Relaxed surfaces of FeAl3 (P42/mnm)

Miller indices refer to the conventional cell with roughly a = 6.3 Å, c = 6.3 Å. A slab's termination, or an adsorbate's site, needn't be the most stable one. Unless it was free, the lattice is the bulk crystal's, which may come from another functional.

A (212) slab (60 Al and 20 Fe atoms), relaxed in r2SCAN with the first 29 atoms held:
80
Lattice="8.8418 0 0 -4.4027 13.2384 0 0 0 23.8943" pbc="T T F"
Fe -0.644 8.153 10.119
Al 4.824 11.437 10.075
Al 2.718 4.856 10.182
Al 0.036 5.893 10.195
Al 6.197 6.93 10.209
Al 2.256 12.512 10.195
Al 4.091 0.349 10.315
Fe 0.716 3.633 10.272
Fe 3.777 7.03 10.517
Al 0.403 10.332 10.467
Al 7.139 3.75 10.574
Al 4.457 2.953 11.237
Al -2.165 9.572 11.237
Al 1.776 2.155 11.901
Al 4.109 8.812 12.007
Fe 0.735 12.114 11.957
Fe -0.644 2.272 12.203
Al 4.824 5.556 12.159
Al 0.036 0.012 12.279
Al 6.197 1.049 12.292
Al 2.256 6.631 12.279
Al -1.685 12.213 12.265
Al -0.312 7.706 12.399
Fe 5.156 10.99 12.355
Fe 3.777 1.148 12.601
Al 0.403 4.45 12.551
Al 2.736 11.107 12.657
Al 6.677 3.691 13.321
Al 0.055 10.31 13.321
Al 0.049 1.404 7.168
Al 2.398 8.132 7.2
Al 6.19 0.529 7.779
Al -0.044 11.72 7.794
Al -0.37 7.374 7.861
Al 2.564 10.776 7.883
Fe 4.97 10.792 7.923
Al 0.086 3.833 8.045
Fe 3.896 0.827 8.069
Al 6.716 5.215 8.122
Al -2.531 12.825 8.064
Al 4.029 6.306 8.221
Fe 0.67 9.469 8.182
Al -1.75 9.681 8.435
Fe 3.839 12.8 8.421
Al 4.83 2.908 8.463
Al 2.224 2.259 8.954
Al 4.435 8.853 9.096
Fe 5.126 4.767 9.802
Al 1.761 8.046 9.838
Al -0.301 1.421 9.926
Al -2.617 9.529 13.955
Al 4.153 2.801 14.081
Fe 0.749 6.207 14.082
Al 2.278 0.792 14.327
Al -1.71 6.321 14.32
Al 0.437 12.912 14.269
Al -0.32 1.822 14.399
Fe 3.827 9.673 14.366
Fe 5.121 5.018 14.497
Al 1.813 8.383 14.46
Al 4.534 7.41 14.571
Al 4.861 11.901 14.621
Fe -0.627 8.528 14.672
Al 2.723 5.221 14.839
Al 0.172 4.405 15.552
Al 2.304 10.998 15.598
Fe 0.772 0.551 16.042
Al -0.3 10.345 16.084
Fe 4.263 3.8 16.153
Al 6.555 3.436 16.303
Al 0.099 6.947 16.261
Al -2.191 8.177 16.547
Al 4.803 9.937 16.48
Fe 0.685 12.427 16.505
Fe -0.205 2.35 16.627
Al 2.179 2.694 16.615
Al 7.204 0.307 16.666
Al 4.652 1.485 16.737
Al -1.666 12.677 16.69
Al 5.376 5.878 16.784

A (311) slab (72 Al and 24 Fe atoms), relaxed in r2SCAN with the first 35 atoms held:
96
Lattice="8.8418 0 0 4.3663 14.6569 0 0 0 25.1114" pbc="T T F"
Fe 12.546 13.612 10.514
Al 4.787 2.825 10.834
Fe 9.522 5.52 10.873
Al 7.102 5.223 11.003
Al 2.201 7.312 11.095
Al 8.805 14.641 11.095
Al 6.142 9.402 11.188
Fe 3.723 9.105 11.317
Al 8.457 11.799 11.356
Fe 0.698 1.012 11.676
Al 7.12 0.723 11.823
Al 9.208 3.325 11.895
Al 4.421 5.312 12.036
Al 11.025 12.64 12.036
Al 8.476 7.299 12.177
Al 10.563 9.901 12.249
Fe 8.144 9.612 12.396
Al 4.751 13.482 12.716
Fe 5.119 1.519 12.755
Al 2.699 1.222 12.885
Al 6.64 3.312 12.977
Al 4.403 10.64 12.977
Al 1.74 5.401 13.07
Fe 8.162 5.104 13.199
Al 4.055 7.798 13.238
Fe 9.504 11.668 13.558
Al 7.084 11.379 13.705
Al 9.172 13.981 13.777
Al 8.86 1.312 13.918
Al 6.622 8.64 13.918
Al 4.073 3.299 14.059
Al 6.161 5.901 14.131
Fe 3.741 5.612 14.278
Al 9.19 9.482 14.598
Fe 5.083 12.176 14.637
Al 0.524 0.547 6.688
Al 6.741 0.565 7.286
Al 6.826 13.57 7.293
Al 4.571 7.756 7.421
Al 1.781 2.833 7.509
Fe 9.257 13.535 7.517
Fe 8.27 2.37 7.564
Al 4.114 5.15 7.6
Al 7.085 8.913 8.035
Fe 9.394 8.856 8.009
Al 4.088 0.993 8.071
Al 9.187 11.149 8.059
Al 4.261 13.007 8.247
Al 6.101 3.168 8.341
Al 6.764 5.95 8.352
Fe 3.703 3.103 8.714
Al 9.375 6.797 8.976
Al 11.502 9.163 9.043
Fe 5.072 9.525 8.986
Al 8.751 4.063 9.074
Al 6.485 11.425 9.079
Fe 8.193 13.142 9.301
Al 10.636 13.373 9.347
Al 8.521 1.116 9.46
Fe 5.121 5.055 9.829
Al 2.667 4.784 9.942
Al 4.791 7.343 10.072
Al 2.195 2.07 10.175
Al 8.801 9.226 10.185
Al 4.007 11.269 10.327
Al 6.114 13.924 10.321
Al 8.856 6.617 14.849
Al 6.524 13.984 14.829
Al 6.155 1.448 14.912
Al 11.513 11.783 14.86
Fe 3.722 1.092 15.094
Al 8.509 3.819 15.058
Al 4.772 9.964 15.372
Fe 5.124 7.657 15.536
Al 2.678 7.271 15.733
Al 8.848 12.084 15.727
Al 2.311 4.497 15.87
Al 1.683 1.759 16.149
Fe 8.14 1.611 16.161
Al 12.912 13.86 16.227
Al 4.917 5.423 16.455
Fe 9.393 8.122 16.523
Al 7.127 7.813 16.63
Al 4.322 2.689 16.764
Al 11.14 9.635 16.936
Al 6.234 11.987 16.885
Fe 3.868 11.371 16.974
Al 8.189 14.427 16.992
Fe 9.406 3.636 17.133
Al 6.982 3.443 17.284
Al 6.389 0.649 17.451
Al 9.35 5.953 17.483
Al 8.597 10.037 17.645
Al 4.819 9.197 17.677
Al 10.716 12.247 17.802
Fe 8.373 12.342 17.917

A (311) slab (72 Al and 24 Fe atoms), relaxed in r2SCAN with the first 35 atoms held:
96
Lattice="8.8418 0 0 4.3663 14.6569 0 0 0 25.1114" pbc="T T F"
Fe 12.546 13.612 10.514
Al 4.787 2.825 10.834
Fe 9.522 5.52 10.873
Al 7.102 5.223 11.003
Al 2.201 7.312 11.095
Al 8.805 14.641 11.095
Al 6.142 9.402 11.188
Fe 3.723 9.105 11.317
Al 8.457 11.799 11.356
Fe 0.698 1.012 11.676
Al 7.12 0.723 11.823
Al 9.208 3.325 11.895
Al 4.421 5.312 12.036
Al 11.025 12.64 12.036
Al 8.476 7.299 12.177
Al 10.563 9.901 12.249
Fe 8.144 9.612 12.396
Al 4.751 13.482 12.716
Fe 5.119 1.519 12.755
Al 2.699 1.222 12.885
Al 6.64 3.312 12.977
Al 4.403 10.64 12.977
Al 1.74 5.401 13.07
Fe 8.162 5.104 13.199
Al 4.055 7.798 13.238
Fe 9.504 11.668 13.558
Al 7.084 11.379 13.705
Al 9.172 13.981 13.777
Al 8.86 1.312 13.918
Al 6.622 8.64 13.918
Al 4.073 3.299 14.059
Al 6.161 5.901 14.131
Fe 3.741 5.612 14.278
Al 9.19 9.482 14.598
Fe 5.083 12.176 14.637
Al 0.532 0.547 6.7
Al 6.738 0.567 7.29
Al 6.826 13.565 7.3
Al 4.585 7.748 7.419
Al 1.781 2.842 7.511
Fe 9.262 13.539 7.515
Fe 8.271 2.373 7.56
Al 4.105 5.151 7.599
Al 7.089 8.912 8.027
Fe 9.4 8.861 8.008
Al 9.193 11.151 8.047
Al 4.084 0.991 8.074
Al 6.101 3.174 8.34
Al 6.738 5.978 8.349
Al 4.272 12.997 8.254
Fe 3.704 3.103 8.716
Al 9.37 6.804 8.979
Al 11.505 9.16 9.042
Fe 5.074 9.526 8.986
Al 8.743 4.069 9.074
Al 6.494 11.42 9.081
Fe 8.196 13.141 9.306
Al 10.636 13.367 9.347
Al 8.523 1.118 9.461
Fe 5.12 5.052 9.831
Al 2.666 4.784 9.944
Al 4.787 7.341 10.074
Al 2.198 2.067 10.177
Al 8.799 9.235 10.181
Al 4.009 11.268 10.329
Al 6.116 13.923 10.321
Al 8.853 6.642 14.822
Al 6.55 13.962 14.841
Al 6.17 1.441 14.925
Al 11.511 11.792 14.856
Al 8.544 3.835 15.032
Fe 3.733 1.082 15.085
Al 4.778 9.975 15.373
Fe 5.111 7.663 15.53
Al 8.837 12.056 15.729
Al 2.675 7.256 15.751
Al 2.354 4.46 15.911
Al 1.741 1.725 16.149
Fe 8.19 1.671 16.179
Al 12.895 13.873 16.228
Al 4.944 5.397 16.444
Fe 9.379 8.102 16.526
Al 7.11 7.792 16.626
Al 4.365 2.643 16.811
Al 11.102 9.66 16.921
Al 6.217 11.974 16.876
Fe 3.845 11.385 16.972
Al 8.303 14.418 16.986
Fe 9.38 3.55 17.113
Al 6.955 3.543 17.256
Al 9.303 5.901 17.427
Al 6.445 0.806 17.525
Al 4.759 9.141 17.645
Al 8.561 10.01 17.655
Al 10.695 12.298 17.782
Fe 8.345 12.313 17.913

A (211) slab (60 Al and 20 Fe atoms), relaxed in r2SCAN with the first 27 atoms held:
80
Lattice="8.8418 0 0 -0.0364 10.8215 0 0 0 26.6775" pbc="T T F"
Al 2.663 10.539 11.166
Al 0.348 8.149 11.416
Al 6.161 4.541 11.58
Fe 3.741 4.282 11.774
Al 4.073 1.967 11.961
Al 0 5.396 12.168
Al -0.018 10.807 12.168
Al 4.769 8.825 12.375
Fe 5.101 6.509 12.561
Al 2.681 6.25 12.756
Al 8.494 2.643 12.919
Al 6.179 0.253 13.17
Fe 3.723 10.804 13.349
Al 2.22 3.59 13.442
Al 2.201 9.001 13.442
Fe 0.68 7.197 13.536
Al 7.102 6.927 13.715
Al 4.787 4.537 13.965
Al 1.758 0.929 14.129
Fe 8.18 0.67 14.323
Al 8.476 9.176 14.51
Al 4.439 1.784 14.717
Al 4.421 7.195 14.717
Al 0.366 5.213 14.924
Fe 0.698 2.897 15.11
Al 7.12 2.638 15.305
Al 4.055 9.852 15.468
Al 0.151 1.652 7.161
Al 4.801 5.143 7.426
Al 0.029 6.479 7.38
Al 2.588 2.822 7.602
Fe 4.921 2.822 7.588
Al 8.52 9.961 7.832
Al 2.266 5.459 8.113
Al 6.133 7.541 8.111
Fe 0.567 3.791 8.35
Fe 3.874 7.144 8.266
Al 2.311 0.087 8.353
Al 7.047 3.291 8.528
Al 5.007 0.964 8.906
Al 1.762 8.162 8.918
Fe 8.143 7.926 9.143
Al 4.327 9.117 9.428
Al 8.322 5.578 9.6
Al 4.362 3.523 9.672
Al 0.378 1.677 9.849
Fe 0.683 10.153 10.022
Al 7.102 9.895 10.17
Al 4.053 6.246 10.356
Al 1.729 3.976 10.527
Fe 8.163 3.599 10.803
Al 6.671 1.802 10.935
Al 6.543 7.305 10.871
Fe 5.102 10.806 10.982
Al 1.779 7.501 15.622
Al 6.667 10.747 15.942
Al 6.545 5.41 16.007
Fe 8.244 7.117 16.001
Fe 5.085 3.547 16.22
Al 2.629 3.254 16.282
Al 6.208 8.154 16.511
Al 0.406 0.991 16.571
Fe 3.702 7.817 16.855
Al 0.024 3.87 17.103
Al 0.133 8.96 17.425
Al 4.058 5.665 17.535
Fe 5.183 10.027 17.555
Al 5.12 1.429 17.68
Al 1.163 6.398 17.928
Al 2.74 9.715 17.997
Fe 4.097 3.408 18.091
Al 7.425 6.559 18.48
Fe 0.677 0.074 18.658
Al 2.64 1.473 18.731
Al 6.384 3.934 18.695
Al 7.142 10.493 18.72
Al 5.148 8.05 18.821
Al 2.151 4.137 19.202
Fe 8.67 4.598 19.169
Al 0 2.216 19.354

A (112) slab (60 Al and 20 Fe atoms), relaxed in r2SCAN with the first 30 atoms held:
80
Lattice="8.8236 0 0 0 10.8216 0 0 0 26.78" pbc="T T F"
Al 4.412 3.458 11.218
Fe 3.049 5.441 11.633
Fe 5.775 5.441 11.633
Al 4.412 7.423 12.048
Al 0 2.105 12.178
Fe 4.412 9.74 12.422
Al 3.035 0.89 12.844
Al 5.788 0.89 12.844
Al 2.206 3.642 12.91
Al 6.618 3.642 12.91
Al 2.206 9.053 12.91
Al 6.618 9.053 12.91
Al 1.376 6.394 12.975
Al 7.447 6.394 12.975
Fe 0 8.365 13.398
Al 4.412 5.179 13.641
Al 0 10.682 13.772
Fe 1.363 1.843 14.187
Fe 7.461 1.843 14.187
Al 0 3.826 14.602
Al 4.412 9.329 14.732
Fe 0 6.143 14.976
Al 1.376 8.114 15.399
Al 7.447 8.114 15.399
Al 2.206 0.045 15.464
Al 6.618 0.045 15.464
Al 3.035 2.796 15.529
Al 5.788 2.796 15.529
Al 2.206 5.455 15.464
Al 6.618 5.455 15.464
Al 0 9.452 7.223
Fe 4.412 6.149 7.349
Al 2.129 5.39 7.587
Al 6.695 5.39 7.587
Al 3.042 7.975 7.735
Al 5.781 7.975 7.735
Al 1.417 2.723 7.969
Al 7.407 2.723 7.969
Al 2.996 0.117 8.132
Al 5.827 0.117 8.132
Fe 0 4.686 8.265
Al 4.412 2.425 8.52
Al 0 7.044 8.515
Fe 1.43 9.08 9.004
Fe 7.394 9.08 9.004
Al 0 0.268 9.389
Al 4.412 5.631 9.595
Fe 0 2.528 9.903
Al 1.392 4.493 10.254
Al 7.432 4.493 10.254
Al 2.172 7.179 10.308
Al 6.652 7.179 10.308
Al 2.178 1.811 10.386
Al 6.645 1.811 10.386
Al 3.018 9.918 10.524
Al 5.805 9.918 10.524
Fe 4.412 1.109 10.692
Al 0 8.815 11.035
Fe 4.412 4.773 15.924
Al 0 1.587 16.226
Al 4.412 7.065 16.286
Fe 3.039 9.064 16.732
Fe 5.785 9.064 16.732
Al 4.412 0.255 17.234
Al 0 5.684 17.18
Fe 4.412 2.581 17.515
Al 3.011 4.518 17.962
Al 5.813 4.518 17.962
Al 1.384 10.063 18.021
Al 7.44 10.063 18.021
Al 2.264 7.247 18.091
Al 6.56 7.247 18.091
Al 2.281 1.857 18.291
Al 6.543 1.857 18.291
Fe 0 1.079 18.467
Al 4.412 8.653 18.597
Al 0 3.328 19.036
Fe 1.079 5.557 19.207
Fe 7.744 5.557 19.207
Al 0 7.619 19.608

A (100) slab (48 Al and 16 Fe atoms), relaxed in r2SCAN:
64
Lattice="6.2392 0 0 0 12.53 0 0 0 26.6185" pbc="T T F"
Al 0.069 1.6 7.411
Al 0.067 4.477 7.411
Al 3.61 1.409 7.935
Al 3.609 4.672 7.935
Fe 1.933 3.04 8.064
Al 4.095 7.773 8.061
Fe 2.361 9.306 8.113
Al 4.095 10.838 8.061
Al 0.888 7.574 8.939
Al 0.888 11.036 8.94
Fe 5.218 0.108 9.111
Fe 5.218 5.973 9.112
Al 1.104 1.493 9.593
Al 1.105 4.589 9.592
Al 3.383 3.04 10.095
Al 3.087 6.352 10.18
Al 3.049 9.305 10.218
Al 3.087 12.258 10.179
Al 5.321 7.681 11.077
Al 5.321 10.929 11.076
Al 5.203 1.337 11.206
Al 5.203 4.743 11.206
Fe 0.942 6.195 11.181
Fe 0.942 12.415 11.181
Al 2.157 1.563 12.316
Al 2.158 4.517 12.316
Fe 4.097 9.305 12.316
Fe 4.084 3.04 12.363
Al 2.14 7.815 12.361
Al 2.141 10.796 12.361
Al 0.001 3.041 13.327
Al 0 6.172 13.309
Al -0.001 9.306 13.291
Al 0 12.437 13.309
Al 4.099 1.55 14.257
Fe 2.142 3.04 14.302
Al 4.099 4.531 14.257
Al 4.082 7.828 14.302
Fe 2.155 9.305 14.255
Al 4.082 10.782 14.303
Fe 5.298 6.15 15.438
Al 1.036 7.602 15.412
Al 1.036 11.008 15.413
Fe 5.297 12.46 15.438
Al 0.918 1.416 15.542
Al 0.919 4.664 15.542
Al 3.152 0.087 16.439
Al 3.19 3.04 16.4
Al 3.153 5.993 16.439
Al 2.856 9.305 16.524
Al 5.135 7.758 17.026
Al 5.135 10.854 17.027
Fe 1.021 6.373 17.507
Fe 1.021 12.238 17.506
Al 5.351 1.309 17.68
Al 5.352 4.771 17.679
Fe 3.878 3.041 18.505
Al 2.144 1.508 18.557
Al 2.144 4.573 18.557
Fe 4.307 9.305 18.555
Al 2.63 7.674 18.684
Al 2.63 10.937 18.684
Al 6.171 7.865 19.208
Al 6.173 10.742 19.207

A (001) slab with Al4 beyond the crystal's formula (22 Al and 6 Fe atoms, net moment 3.7 μB), relaxed in r2SCAN+rVV10:
28
Lattice="6.2331 0 0 0 6.2331 0 0 0 23.6706" pbc="T T F"
Al 2.233 2.233 7.298
Al 4 4 7.298
Al 5.138 1.096 7.407
Al 1.096 5.138 7.407
Fe 0.951 0.951 8.646
Fe 5.282 5.282 8.646
Al 3.117 0 8.812
Al 0 3.117 8.812
Al 5.29 0.943 10.254
Al 2.149 2.149 10.33
Al 4.084 4.084 10.33
Al 0.943 5.29 10.254
Al 3.117 0 11.835
Fe 4.07 2.163 11.835
Al 0 3.117 11.835
Fe 2.163 4.07 11.835
Al 2.149 2.149 13.341
Al 4.084 4.084 13.341
Al 5.29 0.943 13.417
Al 0.943 5.29 13.417
Al 3.117 0 14.858
Al 0 3.117 14.858
Fe 0.951 0.951 15.025
Fe 5.282 5.282 15.025
Al 5.138 1.096 16.264
Al 1.096 5.138 16.264
Al 2.233 2.233 16.373
Al 4 4 16.373

A (001) slab with Al6 beyond the crystal's formula (42 Al and 12 Fe atoms), relaxed in r2SCAN+rVV10:
54
Lattice="6.2331 0 0 0 12.4663 0 0 0 23.6706" pbc="T T F"
Al 5.176 5.437 7.07
Al 0.666 7.263 7.171
Al 0.918 0.964 7.302
Al 4.234 2.079 7.412
Al 4.113 8.31 7.399
Al 1.942 10.44 7.431
Al 5.396 11.591 7.436
Al 0.187 3.327 8.537
Al 2.946 6.126 8.452
Fe 4.201 4.1 8.65
Fe 2.06 8.362 8.64
Fe 2.255 2.152 8.726
Fe 3.979 10.293 8.705
Al 3.112 0.01 8.794
Al 6.138 9.309 8.834
Al 2.223 4.119 10.134
Al 4.194 2.19 10.182
Al 3.983 8.305 10.194
Al 2.087 10.301 10.223
Al 0.948 0.956 10.286
Al 5.265 5.284 10.329
Al 0.976 7.209 10.382
Al 5.242 11.495 10.364
Al 3.117 0 11.835
Fe 5.299 0.975 11.832
Al 0.088 3.114 11.754
Fe 0.993 5.276 11.83
Al 3.117 6.233 11.835
Fe 5.24 7.191 11.84
Fe 0.934 11.492 11.839
Al 6.145 9.353 11.916
Al 0.991 0.971 13.307
Al 5.257 5.258 13.288
Al 0.968 7.183 13.341
Al 4.146 2.165 13.448
Al 5.285 11.51 13.385
Al 2.25 4.161 13.476
Al 4.01 8.347 13.536
Al 2.04 10.276 13.489
Al 0.095 3.158 14.837
Fe 3.978 10.314 14.945
Al 3.121 12.456 14.876
Fe 2.254 2.174 14.965
Fe 4.173 4.104 15.031
Fe 2.032 8.367 15.021
Al 6.046 9.139 15.134
Al 3.287 6.341 15.219
Al 0.837 0.875 16.235
Al 4.291 2.026 16.24
Al 2.121 4.156 16.272
Al 1.999 10.387 16.258
Al 5.315 11.503 16.369
Al 5.567 5.203 16.499
Al 1.058 7.029 16.6

A (001) slab with Al6 beyond the crystal's formula (42 Al and 12 Fe atoms, net moment 2.3 μB), relaxed in r2SCAN+rVV10:
54
Lattice="6.2331 0 0 0 12.4663 0 0 0 23.6706" pbc="T T F"
Al 5.159 5.485 7.128
Al 0.698 7.221 7.196
Al 0.892 0.939 7.351
Al 4.344 2.003 7.38
Al 4.112 8.247 7.386
Al 1.936 10.432 7.424
Al 5.395 11.568 7.398
Al 0.195 3.353 8.542
Al 2.933 6.113 8.512
Fe 4.159 4.032 8.645
Fe 2.068 8.366 8.639
Fe 2.32 2.193 8.685
Fe 3.984 10.287 8.685
Al 6.128 9.272 8.811
Al 3.124 12.464 8.756
Al 4.23 2.158 10.195
Al 2.219 4.107 10.179
Al 3.986 8.289 10.181
Al 2.094 10.295 10.225
Al 0.958 0.974 10.286
Al 5.252 5.271 10.331
Al 5.259 11.518 10.322
Al 0.975 7.208 10.379
Al 3.117 0 11.835
Fe 5.302 0.968 11.845
Al 0.092 3.106 11.813
Fe 0.986 5.274 11.829
Al 3.117 6.233 11.835
Fe 5.247 7.192 11.841
Fe 0.931 11.498 11.826
Al 6.141 9.36 11.857
Al 0.974 0.948 13.348
Al 5.258 5.259 13.292
Al 0.981 7.195 13.339
Al 4.139 2.172 13.446
Al 5.275 11.492 13.385
Al 2.247 4.177 13.489
Al 4.014 8.359 13.492
Al 2.003 10.309 13.475
Al 3.11 0.002 14.915
Al 0.105 3.194 14.86
Fe 2.249 2.179 14.986
Fe 4.165 4.1 15.032
Fe 2.074 8.434 15.026
Fe 3.913 10.274 14.985
Al 6.038 9.113 15.128
Al 3.3 6.353 15.159
Al 4.297 2.034 16.246
Al 0.838 0.898 16.272
Al 2.121 4.219 16.285
Al 1.889 10.464 16.29
Al 5.341 11.528 16.32
Al 5.535 5.245 16.475
Al 1.074 6.982 16.542

A (001) slab with Al10 beyond the crystal's formula (46 Al and 12 Fe atoms), relaxed in r2SCAN+rVV10:
58
Lattice="8.815 0 0 0 8.815 0 0 0 26.6382" pbc="T T F"
Al 2.204 2.204 7.517
Al 8.792 1.169 8.708
Al 4.43 3.239 8.708
Al 1.603 4.443 8.867
Al 7.264 4.433 8.886
Al 4.401 5.699 8.899
Al 0.006 7.523 8.899
Al 2.805 8.779 8.867
Al 5.959 8.79 8.886
Fe 4.39 1.379 10.095
Fe 0.017 3.029 10.095
Al 6.611 2.204 10.172
Fe 0.005 5.693 10.176
Fe 4.403 7.53 10.176
Al 2.204 6.611 10.34
Al 6.611 6.611 10.308
Al 2.204 2.204 10.401
Al 5.785 0.035 11.712
Al 7.438 4.373 11.712
Al 3.101 0.012 11.758
Al 8.779 1.343 11.777
Al 4.443 3.064 11.777
Al 1.307 4.395 11.758
Al 4.422 5.822 11.856
Al 8.801 7.401 11.856
Fe 7.478 0.002 13.346
Al 2.204 2.204 13.306
Al 6.611 2.204 13.301
Fe 3.07 4.409 13.292
Fe 5.744 4.406 13.346
Al 2.204 6.611 13.337
Al 6.611 6.611 13.332
Fe 1.337 8.813 13.292
Al 0.014 1.414 14.783
Al 4.393 2.993 14.783
Al 1.377 4.442 14.926
Al 7.508 4.419 14.881
Al 4.372 5.751 14.861
Al 0.036 7.472 14.861
Al 3.03 8.78 14.926
Al 5.714 8.803 14.881
Al 6.611 6.611 16.237
Al 2.204 2.204 16.331
Al 6.611 2.204 16.299
Fe 4.412 1.285 16.462
Fe 8.81 3.122 16.462
Fe 8.798 5.786 16.544
Al 2.204 6.611 16.467
Fe 4.425 7.436 16.544
Al 8.809 1.292 17.739
Al 4.414 3.115 17.739
Al 2.856 0.025 17.752
Al 6.01 0.036 17.772
Al 1.551 4.382 17.752
Al 7.212 4.371 17.772
Al 4.385 5.576 17.93
Al 0.023 7.646 17.93
Al 6.611 6.611 19.121

A (001) slab with Al10 beyond the crystal's formula (46 Al and 12 Fe atoms, net moment 6.1 μB), relaxed in r2SCAN+rVV10:
58
Lattice="8.815 0 0 0 8.815 0 0 0 26.6382" pbc="T T F"
Al 2.204 2.204 7.417
Al 8.809 1.202 8.666
Al 4.414 3.206 8.666
Al 1.586 4.43 8.826
Al 2.822 8.792 8.826
Al 7.269 4.419 8.885
Al 4.39 5.679 8.887
Al 0.018 7.543 8.887
Al 5.954 8.803 8.885
Fe 4.399 1.376 10.102
Fe 0.008 3.032 10.102
Al 6.611 2.204 10.211
Fe 8.813 5.704 10.158
Fe 4.409 7.519 10.158
Al 2.204 2.204 10.34
Al 2.204 6.611 10.306
Al 6.611 6.611 10.301
Al 3.078 0.007 11.732
Al 5.764 0.025 11.727
Al 1.33 4.401 11.732
Al 7.459 4.383 11.727
Al 8.793 1.34 11.78
Al 4.429 3.068 11.78
Al 4.412 5.835 11.869
Al 8.81 7.387 11.869
Fe 1.345 0.003 13.301
Al 2.204 2.204 13.28
Al 6.611 2.204 13.272
Fe 3.062 4.405 13.301
Fe 5.753 4.41 13.337
Fe 7.47 8.812 13.337
Al 2.204 6.611 13.366
Al 6.611 6.611 13.358
Al 0.004 1.428 14.769
Al 4.403 2.98 14.769
Al 1.356 4.432 14.911
Al 7.485 4.414 14.906
Al 4.386 5.747 14.858
Al 0.022 7.475 14.858
Al 3.051 8.79 14.911
Al 5.737 8.808 14.906
Al 2.204 2.204 16.337
Al 6.611 2.204 16.332
Al 6.611 6.611 16.298
Al 2.204 6.611 16.427
Fe 4.406 1.296 16.48
Fe 0.002 3.111 16.48
Fe 8.807 5.783 16.536
Fe 4.416 7.439 16.536
Al 2.861 0.012 17.754
Al 5.993 0.023 17.812
Al 8.797 1.272 17.751
Al 4.425 3.136 17.751
Al 1.546 4.396 17.754
Al 7.229 4.385 17.812
Al 4.401 5.609 17.973
Al 0.006 7.613 17.973
Al 6.611 6.611 19.221

A (212) slab (60 Al and 20 Fe atoms), relaxed in r2SCAN+rVV10 with the first 29 atoms held:
80
Lattice="8.8263 0 0 -4.4018 13.2243 0 0 0 23.8769" pbc="T T F"
Fe -0.657 8.142 10.113
Al 4.8 11.422 10.071
Al 2.699 4.847 10.175
Al 0.023 5.883 10.19
Al 6.173 6.92 10.205
Al 2.235 12.496 10.19
Al 4.071 0.344 10.309
Fe 0.702 3.625 10.267
Fe 3.756 7.017 10.511
Al 0.387 10.317 10.462
Al 7.112 3.741 10.567
Al 4.436 2.945 11.23
Al -2.178 9.558 11.23
Al 1.759 2.149 11.894
Fe 0.713 12.098 11.949
Al 4.083 8.799 11.998
Fe -0.657 2.266 12.193
Al 4.8 5.547 12.151
Al 0.023 0.008 12.27
Al 6.173 1.044 12.285
Al 2.235 6.62 12.27
Fe 5.126 10.974 12.347
Al -1.703 12.196 12.255
Al -0.33 7.693 12.39
Al 0.387 4.441 12.542
Fe 3.756 1.142 12.591
Al 2.71 11.09 12.647
Al 6.648 3.682 13.31
Al 0.034 10.294 13.31
Al 0.052 1.407 7.168
Al 2.393 8.135 7.195
Al 6.175 0.531 7.776
Al -0.058 11.706 7.796
Al -0.356 7.359 7.856
Al 2.554 10.771 7.895
Fe 4.958 10.756 7.917
Al 0.109 3.843 8.029
Fe 3.88 0.826 8.064
Al 6.705 5.193 8.13
Al -2.547 12.803 8.074
Al 3.999 6.292 8.214
Fe 0.658 9.46 8.182
Al -1.757 9.66 8.431
Fe 3.824 12.796 8.425
Al 4.81 2.906 8.454
Al 2.21 2.251 8.954
Al 4.412 8.838 9.099
Fe 5.105 4.76 9.797
Al 1.746 8.036 9.833
Al -0.312 1.419 9.921
Al -2.632 9.517 13.945
Al 4.125 2.789 14.066
Fe 0.727 6.194 14.076
Al 2.262 0.777 14.318
Al -1.729 6.313 14.303
Al 0.422 12.892 14.257
Al -0.339 1.807 14.39
Fe 3.804 9.658 14.356
Fe 5.09 5.004 14.492
Al 1.791 8.371 14.45
Al 4.508 7.401 14.567
Al 4.831 11.888 14.602
Fe -0.647 8.512 14.661
Al 2.7 5.216 14.824
Al 0.155 4.392 15.534
Al 2.282 10.98 15.591
Fe 0.758 0.541 16.033
Fe 4.256 3.797 16.127
Al -0.317 10.327 16.075
Al 6.54 3.426 16.309
Al 0.074 6.936 16.253
Al -2.22 8.181 16.529
Al 4.776 9.965 16.481
Fe 0.665 12.41 16.486
Fe -0.208 2.342 16.615
Al 2.171 2.687 16.601
Al 7.184 0.293 16.673
Al 4.637 1.475 16.727
Al -1.68 12.655 16.682
Al 5.36 5.873 16.781
